Relaxed surfaces of Zn2InNbN4 (Pmn21)

Miller indices refer to the conventional cell with roughly a = 6.7 Å, b = 5.8 Å, c = 5.4 Å. A slab's termination, or an adsorbate's site, needn't be the most stable one. Unless it was free, the lattice is the bulk crystal's, which may come from another functional.

A (010) slab (4 In, 16 N, 4 Nb and 8 Zn atoms), relaxed in r2SCAN+rVV10:
32
Lattice="5.3987 0 0 0 6.7637 0 0 0 24.4024" pbc="T T F"
N 3.397 1.578 7.431
N 3.397 5.186 7.431
Zn 5.28 1.668 7.729
Zn 5.28 5.096 7.729
In 2.717 3.382 8.242
N 0.737 0 8.281
Nb 2.709 0 8.254
N 0.571 3.382 8.448
N 3.25 0 10.183
In 5.393 0 10.378
Nb 0.013 3.382 10.369
N 3.484 3.382 10.351
Zn 2.728 1.679 11.194
Zn 2.728 5.084 11.194
N 0.685 1.799 11.275
N 0.685 4.965 11.275
N 3.385 1.583 13.127
N 3.385 5.181 13.127
Zn 0.029 1.702 13.208
Zn 0.029 5.061 13.208
Nb 2.712 0 14.033
In 2.693 3.382 14.025
N 0.785 0 14.052
N 0.551 3.382 14.219
N 3.27 0 15.954
Nb 0.01 3.382 16.148
N 3.436 3.382 16.122
In 0.017 0 16.16
Zn 2.581 1.714 16.674
Zn 2.581 5.049 16.674
N 0.698 1.804 16.971
N 0.698 4.96 16.971

A (120) slab (8 In, 32 N, 8 Nb and 16 Zn atoms), relaxed in r2SCAN+rVV10:
64
Lattice="5.3987 0 0 0 14.6998 0 0 0 26.2424" pbc="T T F"
N 3.439 0.677 7.411
Zn 5.322 0.918 7.672
In 2.636 2.562 7.703
N 0.587 2.747 7.665
N 3.41 12.479 8.699
Nb 2.73 14.248 8.819
N 0.763 14.264 8.837
Zn 5.295 12.53 9.01
Nb 0.023 3.586 9.348
N 3.443 3.559 9.386
N 0.683 5.303 9.65
Zn 2.573 5.233 9.851
N 3.386 9.181 10.107
In 2.715 11.164 10.176
Zn 5.279 9.372 10.324
N 0.569 11.233 10.342
N 3.255 0.332 10.583
In 0.012 0.441 10.762
Zn 2.702 2.275 10.896
N 0.675 2.445 10.862
Zn 0.004 6.16 11.291
N 3.391 6.245 11.3
N 0.748 8.064 11.476
Nb 2.701 8.075 11.494
Nb 0.014 11.991 12.111
N 3.484 11.979 12.105
Zn 2.732 13.885 12.195
N 0.682 13.809 12.301
N 3.38 2.964 12.683
Zn 0.037 3.107 12.657
In 2.703 4.995 12.884
N 0.548 5.062 12.992
N 3.247 8.777 13.251
In 0.003 8.844 13.358
Zn 2.736 10.732 13.586
N 0.681 10.875 13.559
N 3.381 0.03 13.941
Zn 0.033 14.654 14.048
Nb 2.713 1.848 14.132
N 0.784 1.86 14.137
Nb 0.002 5.764 14.748
N 3.448 5.775 14.767
N 0.692 7.595 14.942
Zn 2.704 7.679 14.952
Zn 0.003 11.564 15.346
N 3.374 11.394 15.381
In 2.712 13.399 15.481
N 0.555 13.508 15.66
N 3.268 2.606 15.9
Zn 2.58 4.467 15.919
In 0.016 2.675 16.066
N 0.687 4.658 16.136
Zn 5.272 8.606 16.391
N 3.383 8.536 16.592
N 0.743 10.28 16.856
Nb 2.723 10.253 16.894
Zn 2.595 1.309 17.232
Nb 0.03 14.29 17.423
N 3.463 14.275 17.406
N 0.711 1.361 17.543
In 5.335 11.277 18.539
N 3.287 11.093 18.577
Zn 2.622 12.921 18.57
N 0.739 13.162 18.831

A (230) slab (14 In, 56 N, 14 Nb and 28 Zn atoms), relaxed in r2SCAN+rVV10:
112
Lattice="5.3987 0 0 0 23.3261 0 0 0 28.1801" pbc="T T F"
N 3.442 0.405 7.432
In 2.641 2.312 7.525
N 0.592 2.495 7.46
Zn 5.325 0.675 7.662
Nb 0.028 3.513 9.042
N 3.411 20.985 9.036
N 0.764 22.775 8.964
Nb 2.731 22.759 8.953
N 3.45 3.486 9.088
N 0.692 5.252 9.185
N 3.413 9.108 9.176
In 2.611 11.02 9.224
N 0.562 11.183 9.159
Zn 5.297 21.069 9.336
Zn 2.579 5.189 9.413
Zn 5.309 9.361 9.396
N 3.255 0.408 10.616
In 2.715 19.84 10.649
Zn 2.708 2.375 10.735
N 0.681 2.535 10.661
Zn 0.017 6.277 10.726
N 0.77 8.181 10.715
Nb 2.714 8.177 10.713
Nb 0.009 12.211 10.741
In 0.013 0.534 10.778
N 3.4 6.347 10.752
N 3.427 12.191 10.783
N 0.67 13.951 10.834
N 3.381 17.86 10.825
N 0.568 19.923 10.805
Zn 2.559 13.911 11.047
Zn 5.275 18.074 11.013
N 0.742 16.912 12.316
Nb 2.695 16.928 12.335
N 3.39 3.259 12.421
Zn 0.032 3.394 12.357
N 3.255 9.13 12.355
Zn 2.691 11.105 12.441
N 0.664 11.256 12.375
Zn 5.395 14.999 12.363
N 3.383 15.086 12.363
Zn 2.733 22.777 12.35
In 2.724 5.288 12.494
In 0.02 9.236 12.5
Nb 0.012 20.88 12.475
N 3.482 20.868 12.474
N 0.682 22.704 12.451
N 0.563 5.37 12.552
N 0.775 2.308 13.948
N 3.384 0.48 13.979
Nb 2.718 2.317 14
N 3.24 17.832 13.996
Zn 0.02 0.411 14.075
Zn 2.719 8.206 14.105
N 3.375 11.996 14.128
Zn 0.033 12.126 14.082
In 2.696 14.036 14.087
In 5.395 17.907 14.094
Zn 2.732 19.817 14.099
N 0.676 19.948 14.052
Nb 0.019 6.3 14.18
N 3.475 6.309 14.232
N 0.685 8.137 14.201
N 0.54 14.112 14.184
N 3.262 3.247 15.628
In 0.025 3.33 15.687
N 3.382 9.239 15.73
N 0.783 11.075 15.706
Nb 2.711 11.063 15.705
Zn 5.39 20.838 15.739
In 2.719 22.707 15.68
Zn 2.731 5.223 15.823
N 0.691 5.359 15.759
Zn 0.034 9.166 15.83
Nb 5.394 15.015 15.845
N 0.684 16.857 15.817
Zn 2.696 16.944 15.817
N 3.363 20.688 15.805
N 0.555 22.814 15.825
N 3.441 15.031 15.864
Zn 5.258 18.032 17.133
Zn 2.576 13.869 17.167
N 3.37 17.992 17.347
N 0.701 2.27 17.428
Zn 0.008 6.242 17.445
In 2.712 8.083 17.402
N 3.267 12.02 17.375
N 0.682 14.083 17.356
Nb 2.708 19.732 17.439
N 0.728 19.752 17.397
Nb 0.015 0.44 17.467
N 3.469 0.436 17.465
Zn 2.717 2.34 17.454
N 3.38 6.082 17.519
In 0.016 12.104 17.531
N 0.556 8.21 17.564
Zn 5.278 3.428 18.767
Zn 2.597 10.874 18.844
Zn 2.61 22.582 18.784
N 3.391 3.365 18.995
N 3.261 20.76 19.021
In 5.311 20.923 18.956
N 0.714 22.835 19.004
N 0.751 5.131 19.092
Nb 2.728 5.104 19.138
N 0.711 10.958 19.145
Nb 0.032 9.184 19.227
N 3.464 9.168 19.216
Zn 2.626 7.942 20.518
N 3.291 6.122 20.72
In 5.34 6.305 20.655
N 0.742 8.212 20.748
